Relaxed structures from a DFT study of Mn substituting for Al at the coincidence interface of RuAl(110) with Ti-terminated TiN(111)

They can include metastable forms and reference structures, such as a clean host or a free molecule. Learned potentials proposed many of the starting structures, and made any amorphous part.

A periodic cell (Al77MnN63Ru78Ti84, net moment 2.4 μB), relaxed in r2SCAN with the first 68 atoms held:
303
Lattice="-2.9827 8.4365 0 -17.8964 -4.2182 0 0.049 0.2962 22.4024" pbc="T T T"
N -12.57 -0.913 18.349
N -15.535 -0.338 18.343
N -14.607 4.693 18.337
N -14.542 -3.151 18.364
N -17.485 -2.55 18.403
N -9.612 -1.518 18.416
N -18.515 0.248 18.357
N -7.617 0.705 18.439
N -10.617 1.309 18.4
N -13.598 1.882 18.378
N -16.556 2.457 18.387
N -19.497 3.048 18.406
N -8.658 3.514 18.415
N -11.647 4.104 18.364
N -3.623 5.074 18.389
N -6.622 5.694 18.447
N -4.571 7.875 18.431
N -4.587 0.071 18.464
N -2.596 2.283 18.455
N -5.631 2.909 18.454
N -9.627 6.313 18.472
Ti -12.896 -2.577 19.523
Ti -15.791 -1.997 19.533
Ti -11.995 2.434 19.497
Ti -0.883 2.808 19.515
Ti -14.958 3.036 19.514
Ti -12.997 5.222 19.54
Ti -4.922 6.165 19.546
Ti -7.98 -0.923 19.558
Ti -10.929 -0.317 19.562
Ti -13.887 0.222 19.587
Ti -2.849 0.608 19.623
Ti -16.855 0.752 19.596
Ti -5.904 1.201 19.615
Ti -8.972 1.828 19.593
Ti -3.946 3.429 19.582
Ti -17.883 3.623 19.553
Ti -7.011 4.033 19.61
Ti -10.038 4.619 19.611
Ti -1.94 5.539 19.564
Ti -7.95 6.827 19.589
Ti -2.895 8.449 19.572
Ru -15.34 4.634 21.64
Ru -18.453 4.808 21.649
Ru -12.335 0.42 21.672
Ru -9.36 0.365 21.673
Ru -15.378 0.53 21.69
Ru -18.414 0.641 21.697
Ru -0.652 0.641 21.748
Ru -12.19 4.625 21.726
Ru -3.452 4.836 21.716
Ru -6.486 0.363 21.788
Ru -9.165 4.659 21.817
Ru -6.302 4.822 21.774
Al -10.859 -1.746 21.929
Al -13.932 -1.593 21.899
Al -17.003 -1.483 21.92
Ru -3.638 0.549 21.852
Al -13.752 2.548 21.922
Al -10.732 2.527 21.921
Al -16.845 2.63 21.941
Al -7.798 2.546 21.99
Al -4.996 2.647 22.024
Al -2.088 2.718 21.974
Al -19.919 2.755 21.967
Al -10.791 6.669 22.092
Al -4.99 6.977 22.1
Al -7.888 6.814 22.215
Al -16.952 -3.952 1.537
Ru -15.446 -1.881 1.534
Ru -12.423 -1.935 1.526
Al -16.933 0.245 1.509
Al -13.907 0.187 1.492
Al -10.907 0.156 1.509
Ru -15.394 2.308 1.536
Al -16.916 4.434 1.489
Al -13.887 4.381 1.503
Al -2.03 4.484 1.548
Ru -9.427 -1.962 1.602
Ru -18.442 -1.841 1.588
Al -7.955 0.175 1.601
Al -2.044 0.269 1.626
Ru -12.383 2.272 1.555
Ru -9.414 2.279 1.6
Ru -6.461 2.313 1.646
Ru -18.425 2.362 1.558
Ru -3.509 2.358 1.634
Al -10.883 4.366 1.599
Al -4.965 4.455 1.623
Ru -3.506 6.601 1.636
Al -5.014 0.221 1.679
Al -7.901 4.406 1.663
Ru -9.44 6.494 1.735
Ru -6.462 6.567 1.735
Al -13.922 -1.904 3.645
Ru -15.419 0.206 3.607
Ru -12.417 0.196 3.615
Al -16.902 2.323 3.644
Ru -18.4 4.434 3.638
Ru -15.409 4.421 3.617
Al -16.92 -1.89 3.681
Al -10.933 -1.912 3.682
Ru -18.415 0.231 3.652
Ru -9.439 0.195 3.674
Ru -6.473 0.205 3.747
Ru -0.509 0.228 3.699
Al -19.891 2.338 3.72
Al -13.916 2.307 3.657
Al -10.923 2.307 3.706
Al -2.004 2.334 3.743
Ru -12.427 4.406 3.665
Ru -9.438 4.415 3.734
Ru -3.486 4.452 3.715
Ru -3.491 0.228 3.756
Al -7.95 2.314 3.762
Al -4.975 2.329 3.781
Ru -6.454 4.432 3.752
Al -10.952 6.525 3.78
Al -7.952 6.541 3.837
Al -4.974 6.553 3.793
Al -16.913 0.195 5.703
Al -13.928 0.21 5.678
Al -10.927 0.225 5.731
Al -16.899 4.422 5.731
Ru -18.389 -1.917 5.832
Ru -15.403 -1.919 5.763
Ru -12.421 -1.892 5.763
Ru -9.457 -1.882 5.837
Al -7.962 0.227 5.829
Al -1.979 0.207 5.838
Ru -18.399 2.302 5.812
Ru -15.432 2.315 5.757
Ru -12.442 2.335 5.777
Ru -9.452 2.344 5.847
Al -19.875 4.412 5.778
Al -13.93 4.433 5.75
Al -10.957 4.443 5.806
Al -1.989 4.419 5.797
Al -4.974 0.217 5.871
Ru -6.469 2.331 5.893
Ru -3.478 2.316 5.887
Al -7.963 4.444 5.856
Al -4.968 4.426 5.852
Ru -6.452 6.542 5.905
Ru -3.466 6.524 5.869
Ru -9.461 6.554 5.898
Al -13.873 -1.897 7.834
Ru -15.426 0.176 7.777
Ru -12.439 0.257 7.777
Al -13.982 2.341 7.846
Al -16.842 -1.97 7.894
Al -10.941 -1.861 7.909
Ru -0.45 0.15 7.929
Ru -18.371 0.153 7.872
Ru -9.468 0.275 7.908
Mn -19.855 2.261 7.946
Al -16.914 2.292 7.889
Al -10.997 2.385 7.911
Ru -18.368 4.383 7.876
Ru -15.423 4.439 7.867
Ru -12.469 4.47 7.911
Ru -6.475 0.243 7.988
Ru -3.446 0.194 7.982
Al -4.973 2.303 8.027
Al -1.951 2.275 7.985
Al -7.99 2.369 8.007
Ru -6.477 4.441 7.972
Ru -3.456 4.394 7.951
Ru -9.495 4.477 7.955
Al -4.938 6.506 8.01
Al -10.975 6.59 8.002
Al -7.969 6.562 8.02
Al -13.942 0.227 9.698
Al -16.837 0.056 9.823
Al -11.038 0.376 9.819
Al -19.742 4.309 9.94
Al -1.909 4.301 9.943
Al -16.831 4.393 9.893
Al -14.032 4.496 9.921
Al -1.848 0.094 10
Al -4.915 0.203 10.018
Al -7.991 0.358 9.985
Al -4.988 4.419 9.976
Al -11.103 4.518 9.991
Al -8.08 4.499 9.989
Ru -15.204 -1.952 10.061
Ru -12.359 -1.757 10.126
Ru -15.535 2.216 10.145
Ru -12.669 2.383 10.095
Ru -18.196 -2.036 10.163
Ru -9.487 -1.754 10.239
Ru -18.366 2.204 10.174
Ru -9.643 2.422 10.185
Ru -3.413 6.406 10.216
Ru -6.453 6.516 10.229
Ru -9.497 6.626 10.243
Ru -3.381 2.245 10.264
Ru -6.493 2.414 10.275
Ti -12.955 -2.58 12.3
Ti -16.012 -1.988 12.288
Ti -13.89 0.231 12.323
Ti -11.799 2.437 12.303
Ti -1.046 2.823 12.339
Ti -14.827 3.024 12.304
Ti -17.896 3.631 12.334
Ti -12.867 5.228 12.32
Ti -2.003 5.737 12.348
Ti -4.987 6.302 12.327
Ti -7.951 6.832 12.329
Ti -7.926 -1.065 12.351
Ti -10.877 -0.456 12.356
Ti -3.065 0.613 12.384
Ti -16.918 0.89 12.37
Ti -5.958 1.194 12.392
Ti -8.84 1.832 12.374
Ti -3.954 3.43 12.361
Ti -6.879 4.018 12.401
Ti -9.843 4.621 12.416
Ti -3.063 8.465 12.4
N -14.272 -1.45 13.45
N -12.212 0.742 13.441
N -16.263 -3.662 13.458
N -11.239 -2.085 13.475
N -17.269 -0.819 13.485
N -9.243 0.135 13.498
N -1.372 1.169 13.512
N -15.217 1.362 13.467
N -18.217 1.982 13.522
N -10.19 2.951 13.548
N -13.18 3.541 13.497
N -2.341 4.009 13.506
N -16.209 4.148 13.458
N -5.282 4.596 13.528
N -8.24 5.172 13.537
N -11.221 5.746 13.514
N -6.285 -0.47 13.566
N -4.313 1.769 13.551
N -7.23 2.362 13.577
N -3.324 6.806 13.559
N -6.304 7.392 13.574
Ti -14.589 -3.135 14.642
Ti -17.565 -2.52 14.685
Ti -9.574 -1.545 14.7
Ti -12.574 -0.93 14.673
Ti -15.574 -0.321 14.668
Ti -18.569 0.302 14.7
Ti -7.614 0.675 14.743
Ti -10.57 1.275 14.69
Ti -13.542 1.863 14.655
Ti -2.644 2.297 14.721
Ti -16.536 2.492 14.676
Ti -19.527 3.115 14.706
Ti -11.566 4.093 14.723
Ti -14.569 4.7 14.671
Ti -3.641 5.133 14.717
Ti -6.617 5.71 14.727
Ti -9.578 6.295 14.732
Ti -4.632 7.931 14.749
Ti -4.642 0.083 14.772
Ti -5.607 2.893 14.759
Ti -8.573 3.497 14.765
N -12.907 -2.605 15.907
N -15.885 -2.004 15.921
N -10.922 -0.391 15.934
N -13.903 0.207 15.909
N -16.881 0.807 15.927
N -11.913 2.414 15.933
N -14.895 3.014 15.914
N -17.875 3.626 15.931
N -12.91 5.235 15.935
N -7.934 -0.99 15.98
N -2.972 0.623 15.993
N -5.949 1.224 16.007
N -8.929 1.82 15.978
N -0.978 2.823 15.954
N -3.964 3.431 15.983
N -6.944 4.041 15.999
N -9.926 4.641 15.98
N -1.971 5.637 15.957
N -4.958 6.249 15.988
N -7.936 6.848 16.006
N -2.965 8.452 15.96
Ti -14.214 -1.465 17.144
Ti -13.266 3.557 17.148
Ti -11.241 -2.057 17.171
Ti -17.206 -0.875 17.167
Ti -6.282 -0.45 17.24
Ti -9.281 0.164 17.214
Ti -12.261 0.759 17.182
Ti -1.291 1.14 17.228
Ti -15.222 1.345 17.189
Ti -18.197 1.922 17.198
Ti -7.271 2.355 17.241
Ti -10.273 2.962 17.19
Ti -2.313 3.941 17.208
Ti -16.231 4.163 17.154
Ti -5.304 4.565 17.238
Ti -19.194 4.759 17.193
Ti -11.269 5.78 17.224
Ti -3.269 6.755 17.213
Ti -6.265 7.377 17.247
Ti -4.268 1.754 17.271
Ti -8.296 5.193 17.258

A periodic cell (Al77MnN63Ru78Ti84, net moment 2.4 μB), relaxed in r2SCAN with the first 68 atoms held:
303
Lattice="-2.9827 8.4365 0 -17.8964 -4.2182 0 0.049 0.2962 22.4024" pbc="T T T"
N -12.57 -0.913 18.349
N -15.535 -0.338 18.343
N -14.607 4.693 18.337
N -14.542 -3.151 18.364
N -17.485 -2.55 18.403
N -9.612 -1.518 18.416
N -18.515 0.248 18.357
N -7.617 0.705 18.439
N -10.617 1.309 18.4
N -13.598 1.882 18.378
N -16.556 2.457 18.387
N -19.497 3.048 18.406
N -8.658 3.514 18.415
N -11.647 4.104 18.364
N -3.623 5.074 18.389
N -6.622 5.694 18.447
N -4.571 7.875 18.431
N -4.587 0.071 18.464
N -2.596 2.283 18.455
N -5.631 2.909 18.454
N -9.627 6.313 18.472
Ti -12.896 -2.577 19.523
Ti -15.791 -1.997 19.533
Ti -11.995 2.434 19.497
Ti -0.883 2.808 19.515
Ti -14.958 3.036 19.514
Ti -12.997 5.222 19.54
Ti -4.922 6.165 19.546
Ti -7.98 -0.923 19.558
Ti -10.929 -0.317 19.562
Ti -13.887 0.222 19.587
Ti -2.849 0.608 19.623
Ti -16.855 0.752 19.596
Ti -5.904 1.201 19.615
Ti -8.972 1.828 19.593
Ti -3.946 3.429 19.582
Ti -17.883 3.623 19.553
Ti -7.011 4.033 19.61
Ti -10.038 4.619 19.611
Ti -1.94 5.539 19.564
Ti -7.95 6.827 19.589
Ti -2.895 8.449 19.572
Ru -15.34 4.634 21.64
Ru -18.453 4.808 21.649
Ru -12.335 0.42 21.672
Ru -9.36 0.365 21.673
Ru -15.378 0.53 21.69
Ru -18.414 0.641 21.697
Ru -0.652 0.641 21.748
Ru -12.19 4.625 21.726
Ru -3.452 4.836 21.716
Ru -6.486 0.363 21.788
Ru -9.165 4.659 21.817
Ru -6.302 4.822 21.774
Al -10.859 -1.746 21.929
Al -13.932 -1.593 21.899
Al -17.003 -1.483 21.92
Ru -3.638 0.549 21.852
Al -13.752 2.548 21.922
Al -10.732 2.527 21.921
Al -16.845 2.63 21.941
Al -7.798 2.546 21.99
Al -4.996 2.647 22.024
Al -2.088 2.718 21.974
Al -19.919 2.755 21.967
Al -10.791 6.669 22.092
Al -4.99 6.977 22.1
Al -7.888 6.814 22.215
Al -16.954 -3.951 1.535
Ru -15.447 -1.88 1.535
Ru -12.424 -1.937 1.527
Al -16.934 0.246 1.511
Al -13.908 0.187 1.495
Al -10.907 0.156 1.51
Ru -15.398 2.308 1.539
Al -16.916 4.435 1.492
Al -13.889 4.38 1.504
Al -2.03 4.486 1.543
Ru -9.429 -1.961 1.602
Ru -18.443 -1.838 1.588
Al -7.957 0.175 1.602
Al -2.044 0.27 1.625
Ru -12.381 2.272 1.55
Ru -9.414 2.279 1.599
Ru -6.463 2.312 1.645
Ru -18.424 2.363 1.558
Ru -3.51 2.356 1.633
Al -10.884 4.366 1.598
Al -4.967 4.453 1.621
Ru -3.511 6.601 1.634
Al -5.016 0.22 1.677
Al -7.902 4.406 1.663
Ru -9.44 6.494 1.734
Ru -6.46 6.567 1.74
Al -13.924 -1.903 3.646
Ru -15.42 0.215 3.614
Ru -12.417 0.193 3.616
Al -13.905 2.307 3.644
Ru -18.405 4.436 3.637
Ru -15.41 4.414 3.624
Al -16.917 -1.887 3.679
Al -10.937 -1.914 3.683
Ru -18.419 0.231 3.65
Ru -9.441 0.196 3.675
Ru -6.475 0.206 3.746
Ru -0.509 0.236 3.695
Al -19.903 2.339 3.706
Al -16.916 2.325 3.655
Al -10.925 2.306 3.704
Al -2.007 2.334 3.742
Ru -12.426 4.409 3.663
Ru -9.44 4.415 3.733
Ru -3.488 4.446 3.708
Ru -3.492 0.225 3.753
Al -7.952 2.315 3.762
Al -4.979 2.327 3.779
Ru -6.454 4.434 3.753
Al -10.953 6.526 3.779
Al -7.955 6.54 3.838
Al -4.962 6.554 3.809
Al -16.919 0.204 5.71
Al -13.927 0.211 5.677
Al -10.93 0.226 5.734
Al -16.906 4.423 5.736
Al -13.927 4.436 5.747
Ru -18.392 -1.913 5.825
Ru -15.409 -1.91 5.769
Ru -12.423 -1.894 5.769
Ru -9.457 -1.88 5.836
Al -7.964 0.228 5.828
Al -1.98 0.203 5.836
Ru -18.395 2.305 5.808
Ru -15.439 2.32 5.77
Ru -12.448 2.334 5.774
Ru -9.455 2.344 5.845
Al -19.875 4.421 5.773
Al -10.962 4.441 5.806
Al -1.994 4.414 5.787
Al -4.977 0.217 5.868
Ru -6.469 2.332 5.893
Ru -3.481 2.31 5.879
Al -7.967 4.443 5.854
Al -4.964 4.429 5.853
Ru -6.46 6.541 5.906
Ru -3.457 6.527 5.865
Ru -9.465 6.554 5.898
Al -13.875 -1.916 7.838
Ru -15.425 0.186 7.773
Ru -12.448 0.252 7.779
Al -13.984 2.34 7.848
Al -16.862 -1.947 7.892
Al -10.936 -1.853 7.909
Ru -18.38 0.154 7.868
Ru -0.45 0.155 7.927
Ru -9.47 0.278 7.908
Mn -16.921 2.285 7.886
Al -11.001 2.383 7.909
Ru -18.367 4.387 7.879
Ru -15.419 4.43 7.86
Ru -12.474 4.472 7.912
Ru -6.476 0.248 7.985
Ru -3.454 0.188 7.981
Al -19.848 2.266 7.971
Al -4.965 2.314 8.024
Al -1.957 2.251 7.983
Al -7.994 2.371 8.006
Ru -6.483 4.441 7.969
Ru -3.451 4.385 7.953
Ru -9.501 4.478 7.955
Al -4.945 6.503 8.005
Al -10.976 6.594 8.002
Al -7.976 6.56 8.02
Al -13.945 0.224 9.702
Al -16.846 0.074 9.811
Al -11.041 0.377 9.818
Al -19.746 4.328 9.943
Al -16.833 4.384 9.886
Al -14.033 4.499 9.923
Al -1.846 0.091 9.996
Al -4.921 0.203 10.018
Al -7.991 0.358 9.984
Al -1.914 4.289 9.951
Al -4.988 4.418 9.971
Al -11.105 4.517 9.991
Al -8.083 4.499 9.99
Ru -15.211 -1.948 10.058
Ru -12.36 -1.756 10.124
Ru -15.518 2.218 10.136
Ru -12.672 2.383 10.097
Ru -18.202 -2.03 10.164
Ru -9.489 -1.753 10.24
Ru -18.379 2.21 10.191
Ru -9.646 2.421 10.185
Ru -3.415 6.403 10.221
Ru -6.455 6.515 10.224
Ru -9.5 6.626 10.242
Ru -3.383 2.239 10.268
Ru -6.495 2.415 10.273
Ti -12.955 -2.583 12.296
Ti -16.007 -1.991 12.289
Ti -13.887 0.229 12.326
Ti -11.799 2.437 12.304
Ti -1.045 2.822 12.343
Ti -14.828 3.024 12.31
Ti -17.896 3.625 12.328
Ti -12.867 5.229 12.321
Ti -4.983 6.302 12.32
Ti -7.95 6.832 12.327
Ti -7.925 -1.065 12.351
Ti -10.875 -0.457 12.355
Ti -3.063 0.614 12.381
Ti -16.915 0.894 12.362
Ti -5.957 1.195 12.392
Ti -8.839 1.833 12.373
Ti -3.954 3.43 12.362
Ti -6.879 4.018 12.4
Ti -9.842 4.622 12.415
Ti -2.004 5.733 12.356
Ti -3.058 8.464 12.401
N -14.269 -1.451 13.45
N -12.211 0.742 13.441
N -11.239 -2.085 13.474
N -17.266 -0.818 13.481
N -9.242 0.136 13.497
N -1.37 1.168 13.512
N -15.216 1.362 13.468
N -18.215 1.981 13.525
N -10.189 2.952 13.548
N -13.179 3.541 13.497
N -2.34 4.007 13.509
N -16.209 4.147 13.458
N -5.281 4.597 13.527
N -19.243 4.773 13.46
N -8.239 5.172 13.536
N -11.22 5.746 13.514
N -6.284 -0.47 13.565
N -4.312 1.768 13.551
N -7.23 2.362 13.576
N -3.324 6.806 13.56
N -6.303 7.392 13.572
Ti -14.588 -3.135 14.641
Ti -17.564 -2.52 14.686
Ti -9.574 -1.545 14.7
Ti -12.573 -0.931 14.673
Ti -15.574 -0.322 14.667
Ti -18.567 0.301 14.7
Ti -7.614 0.676 14.742
Ti -10.569 1.275 14.69
Ti -13.541 1.863 14.656
Ti -2.644 2.296 14.721
Ti -16.535 2.491 14.675
Ti -19.525 3.115 14.707
Ti -11.566 4.093 14.723
Ti -14.567 4.7 14.673
Ti -3.641 5.132 14.717
Ti -6.616 5.709 14.725
Ti -9.577 6.296 14.732
Ti -4.632 7.931 14.748
Ti -4.642 0.084 14.77
Ti -5.607 2.892 14.759
Ti -8.572 3.498 14.765
N -12.907 -2.606 15.907
N -15.883 -2.004 15.921
N -10.921 -0.391 15.934
N -13.903 0.207 15.909
N -16.881 0.807 15.926
N -11.912 2.414 15.933
N -14.895 3.013 15.915
N -17.874 3.625 15.931
N -12.91 5.235 15.936
N -7.934 -0.99 15.979
N -2.971 0.623 15.993
N -5.949 1.224 16.007
N -8.928 1.82 15.977
N -0.977 2.823 15.954
N -3.964 3.43 15.983
N -6.943 4.042 15.999
N -9.926 4.641 15.98
N -1.97 5.637 15.957
N -4.957 6.249 15.988
N -7.935 6.848 16.005
N -2.964 8.451 15.96
Ti -14.213 -1.465 17.144
Ti -13.266 3.557 17.149
Ti -11.241 -2.057 17.171
Ti -17.206 -0.876 17.168
Ti -6.282 -0.45 17.24
Ti -9.281 0.164 17.214
Ti -12.26 0.759 17.183
Ti -1.291 1.14 17.228
Ti -15.222 1.345 17.189
Ti -18.197 1.922 17.198
Ti -7.271 2.356 17.241
Ti -10.272 2.962 17.189
Ti -2.313 3.941 17.208
Ti -16.231 4.163 17.155
Ti -5.304 4.564 17.237
Ti -19.194 4.759 17.193
Ti -11.269 5.78 17.223
Ti -3.27 6.754 17.214
Ti -6.265 7.377 17.246
Ti -4.268 1.754 17.272
Ti -8.296 5.193 17.258

A periodic cell (Al77MnN63Ru78Ti84, net moment 2.3 μB), relaxed in r2SCAN with the first 68 atoms held:
303
Lattice="-2.9827 8.4365 0 -17.8964 -4.2182 0 0.049 0.2962 22.4024" pbc="T T T"
N -12.57 -0.913 18.349
N -15.535 -0.338 18.343
N -14.607 4.693 18.337
N -14.542 -3.151 18.364
N -17.485 -2.55 18.403
N -9.612 -1.518 18.416
N -18.515 0.248 18.357
N -7.617 0.705 18.439
N -10.617 1.309 18.4
N -13.598 1.882 18.378
N -16.556 2.457 18.387
N -19.497 3.048 18.406
N -8.658 3.514 18.415
N -11.647 4.104 18.364
N -3.623 5.074 18.389
N -6.622 5.694 18.447
N -4.571 7.875 18.431
N -4.587 0.071 18.464
N -2.596 2.283 18.455
N -5.631 2.909 18.454
N -9.627 6.313 18.472
Ti -12.896 -2.577 19.523
Ti -15.791 -1.997 19.533
Ti -11.995 2.434 19.497
Ti -0.883 2.808 19.515
Ti -14.958 3.036 19.514
Ti -12.997 5.222 19.54
Ti -4.922 6.165 19.546
Ti -7.98 -0.923 19.558
Ti -10.929 -0.317 19.562
Ti -13.887 0.222 19.587
Ti -2.849 0.608 19.623
Ti -16.855 0.752 19.596
Ti -5.904 1.201 19.615
Ti -8.972 1.828 19.593
Ti -3.946 3.429 19.582
Ti -17.883 3.623 19.553
Ti -7.011 4.033 19.61
Ti -10.038 4.619 19.611
Ti -1.94 5.539 19.564
Ti -7.95 6.827 19.589
Ti -2.895 8.449 19.572
Ru -15.34 4.634 21.64
Ru -18.453 4.808 21.649
Ru -12.335 0.42 21.672
Ru -9.36 0.365 21.673
Ru -15.378 0.53 21.69
Ru -18.414 0.641 21.697
Ru -0.652 0.641 21.748
Ru -12.19 4.625 21.726
Ru -3.452 4.836 21.716
Ru -6.486 0.363 21.788
Ru -9.165 4.659 21.817
Ru -6.302 4.822 21.774
Al -10.859 -1.746 21.929
Al -13.932 -1.593 21.899
Al -17.003 -1.483 21.92
Ru -3.638 0.549 21.852
Al -13.752 2.548 21.922
Al -10.732 2.527 21.921
Al -16.845 2.63 21.941
Al -7.798 2.546 21.99
Al -4.996 2.647 22.024
Al -2.088 2.718 21.974
Al -19.919 2.755 21.967
Al -10.791 6.669 22.092
Al -4.99 6.977 22.1
Al -7.888 6.814 22.215
Al -16.954 -3.951 1.534
Ru -15.447 -1.879 1.534
Ru -12.427 -1.934 1.521
Al -16.935 0.246 1.506
Al -13.91 0.189 1.492
Al -10.908 0.158 1.511
Ru -15.398 2.309 1.541
Al -16.917 4.435 1.488
Al -13.889 4.382 1.505
Al -2.032 4.485 1.543
Ru -9.429 -1.961 1.599
Ru -18.443 -1.84 1.587
Al -7.956 0.176 1.606
Al -2.045 0.269 1.623
Ru -12.385 2.274 1.556
Ru -9.415 2.279 1.601
Ru -6.463 2.311 1.646
Ru -18.426 2.362 1.56
Ru -3.511 2.356 1.633
Al -10.885 4.367 1.602
Al -4.967 4.452 1.623
Ru -3.508 6.601 1.639
Al -5.017 0.218 1.678
Al -7.902 4.405 1.665
Ru -9.441 6.493 1.732
Ru -6.457 6.567 1.735
Al -13.922 -1.903 3.644
Ru -18.419 0.224 3.645
Ru -15.422 0.208 3.607
Ru -12.421 0.198 3.614
Ru -18.403 4.439 3.633
Ru -15.416 4.416 3.617
Al -16.92 -1.891 3.679
Al -10.949 -1.915 3.667
Ru -9.444 0.189 3.68
Ru -0.51 0.231 3.694
Al -19.894 2.336 3.723
Al -16.918 2.321 3.66
Al -13.916 2.308 3.658
Al -10.923 2.306 3.708
Al -2.009 2.332 3.742
Ru -12.431 4.411 3.669
Ru -9.439 4.418 3.74
Ru -3.487 4.446 3.71
Ru -6.474 0.199 3.751
Ru -3.492 0.226 3.753
Al -7.955 2.311 3.763
Al -4.982 2.325 3.781
Ru -6.455 4.429 3.754
Al -10.954 6.523 3.776
Al -7.944 6.538 3.821
Al -4.966 6.55 3.809
Al -16.921 0.196 5.704
Al -13.926 0.209 5.678
Al -10.935 0.225 5.73
Al -16.903 4.422 5.734
Al -13.935 4.433 5.747
Ru -18.393 -1.921 5.821
Ru -15.408 -1.914 5.759
Ru -12.42 -1.893 5.763
Ru -9.456 -1.883 5.844
Al -7.964 0.22 5.832
Al -1.985 0.2 5.837
Ru -18.397 2.301 5.804
Ru -15.431 2.313 5.758
Ru -12.447 2.338 5.781
Al -19.875 4.416 5.773
Al -10.959 4.445 5.81
Al -1.992 4.411 5.792
Al -4.975 0.215 5.867
Ru -9.455 2.34 5.858
Ru -6.471 2.324 5.899
Ru -3.481 2.309 5.88
Al -7.968 4.438 5.855
Al -4.969 4.425 5.854
Ru -6.47 6.538 5.905
Ru -3.467 6.523 5.868
Ru -9.467 6.553 5.901
Al -13.882 -1.91 7.834
Ru -15.425 0.175 7.774
Ru -12.439 0.254 7.78
Al -13.99 2.329 7.847
Al -16.856 -1.962 7.891
Al -10.94 -1.862 7.909
Ru -18.376 0.146 7.876
Ru -0.461 0.152 7.926
Ru -9.472 0.27 7.903
Al -16.916 2.292 7.891
Al -11.012 2.392 7.914
Ru -18.371 4.39 7.88
Ru -15.416 4.432 7.867
Ru -12.472 4.477 7.907
Ru -6.476 0.24 7.981
Ru -3.462 0.192 7.982
Al -19.852 2.265 7.97
Al -4.96 2.324 8.026
Al -1.951 2.263 7.98
Al -7.987 2.357 8.011
Ru -6.493 4.439 7.971
Ru -3.46 4.39 7.954
Ru -9.506 4.479 7.957
Al -4.954 6.503 8.006
Mn -10.975 6.592 7.98
Al -7.984 6.559 8.023
Al -13.944 0.226 9.699
Al -16.844 0.062 9.82
Al -11.043 0.378 9.821
Al -19.746 4.324 9.941
Al -1.917 4.289 9.949
Al -16.835 4.394 9.89
Al -14.034 4.496 9.924
Al -1.852 0.09 9.995
Al -4.925 0.201 10.02
Al -7.995 0.344 9.976
Al -4.997 4.417 9.973
Al -11.107 4.527 9.987
Al -8.084 4.494 9.993
Ru -15.208 -1.946 10.063
Ru -12.356 -1.756 10.127
Ru -15.531 2.218 10.142
Ru -12.671 2.386 10.091
Ru -18.203 -2.036 10.167
Ru -9.496 -1.756 10.222
Ru -18.381 2.206 10.198
Ru -9.648 2.418 10.178
Ru -3.423 6.402 10.218
Ru -6.462 6.515 10.228
Ru -9.505 6.618 10.238
Ru -3.387 2.239 10.267
Ru -6.498 2.408 10.27
Ti -12.953 -2.582 12.299
Ti -16.006 -1.989 12.291
Ti -13.889 0.23 12.324
Ti -11.797 2.439 12.3
Ti -1.043 2.826 12.343
Ti -14.827 3.023 12.306
Ti -17.893 3.628 12.332
Ti -12.865 5.228 12.32
Ti -2.001 5.736 12.349
Ti -4.982 6.303 12.32
Ti -7.945 6.835 12.335
Ti -7.921 -1.061 12.352
Ti -10.876 -0.453 12.357
Ti -3.063 0.616 12.382
Ti -16.916 0.893 12.368
Ti -5.955 1.197 12.391
Ti -8.837 1.835 12.369
Ti -3.953 3.433 12.362
Ti -6.879 4.021 12.403
Ti -9.843 4.625 12.413
Ti -3.059 8.466 12.4
N -12.21 0.744 13.44
N -11.238 -2.084 13.474
N -14.268 -1.45 13.451
N -17.266 -0.818 13.484
N -9.242 0.138 13.494
N -1.369 1.17 13.512
N -15.215 1.362 13.468
N -18.215 1.982 13.526
N -10.188 2.952 13.546
N -13.179 3.541 13.496
N -2.339 4.009 13.508
N -16.208 4.148 13.459
N -5.28 4.598 13.528
N -19.242 4.774 13.46
N -8.239 5.174 13.537
N -11.219 5.748 13.512
N -6.284 -0.469 13.565
N -4.311 1.77 13.551
N -7.229 2.364 13.575
N -3.323 6.808 13.558
N -6.302 7.393 13.573
Ti -14.587 -3.134 14.643
Ti -17.564 -2.52 14.687
Ti -9.573 -1.544 14.699
Ti -12.573 -0.93 14.673
Ti -15.572 -0.321 14.668
Ti -18.568 0.302 14.701
Ti -7.613 0.677 14.741
Ti -10.567 1.276 14.689
Ti -13.54 1.864 14.655
Ti -2.643 2.297 14.722
Ti -16.533 2.492 14.677
Ti -19.525 3.116 14.707
Ti -11.565 4.095 14.722
Ti -14.567 4.701 14.671
Ti -3.64 5.134 14.716
Ti -6.614 5.71 14.727
Ti -9.577 6.296 14.731
Ti -4.633 7.931 14.748
Ti -4.643 0.085 14.77
Ti -5.606 2.893 14.759
Ti -8.572 3.499 14.764
N -12.906 -2.605 15.907
N -15.883 -2.004 15.922
N -10.921 -0.39 15.933
N -13.902 0.207 15.909
N -16.88 0.807 15.927
N -11.911 2.414 15.932
N -14.894 3.014 15.914
N -17.874 3.626 15.931
N -12.909 5.236 15.935
N -7.934 -0.989 15.979
N -2.971 0.624 15.993
N -5.949 1.225 16.007
N -8.928 1.821 15.977
N -0.977 2.823 15.955
N -3.964 3.431 15.983
N -6.943 4.042 15.999
N -9.926 4.642 15.98
N -1.97 5.638 15.957
N -4.957 6.249 15.988
N -7.935 6.849 16.005
N -2.964 8.452 15.96
Ti -14.213 -1.465 17.144
Ti -13.266 3.557 17.149
Ti -11.24 -2.057 17.17
Ti -17.206 -0.875 17.167
Ti -6.282 -0.45 17.241
Ti -9.281 0.164 17.214
Ti -12.26 0.759 17.182
Ti -1.291 1.14 17.228
Ti -15.221 1.345 17.189
Ti -18.197 1.922 17.198
Ti -7.271 2.356 17.24
Ti -10.272 2.962 17.189
Ti -2.313 3.941 17.207
Ti -16.231 4.163 17.155
Ti -5.304 4.565 17.238
Ti -19.194 4.759 17.193
Ti -11.268 5.78 17.223
Ti -3.269 6.755 17.213
Ti -6.265 7.378 17.247
Ti -4.267 1.754 17.272
Ti -8.296 5.193 17.258
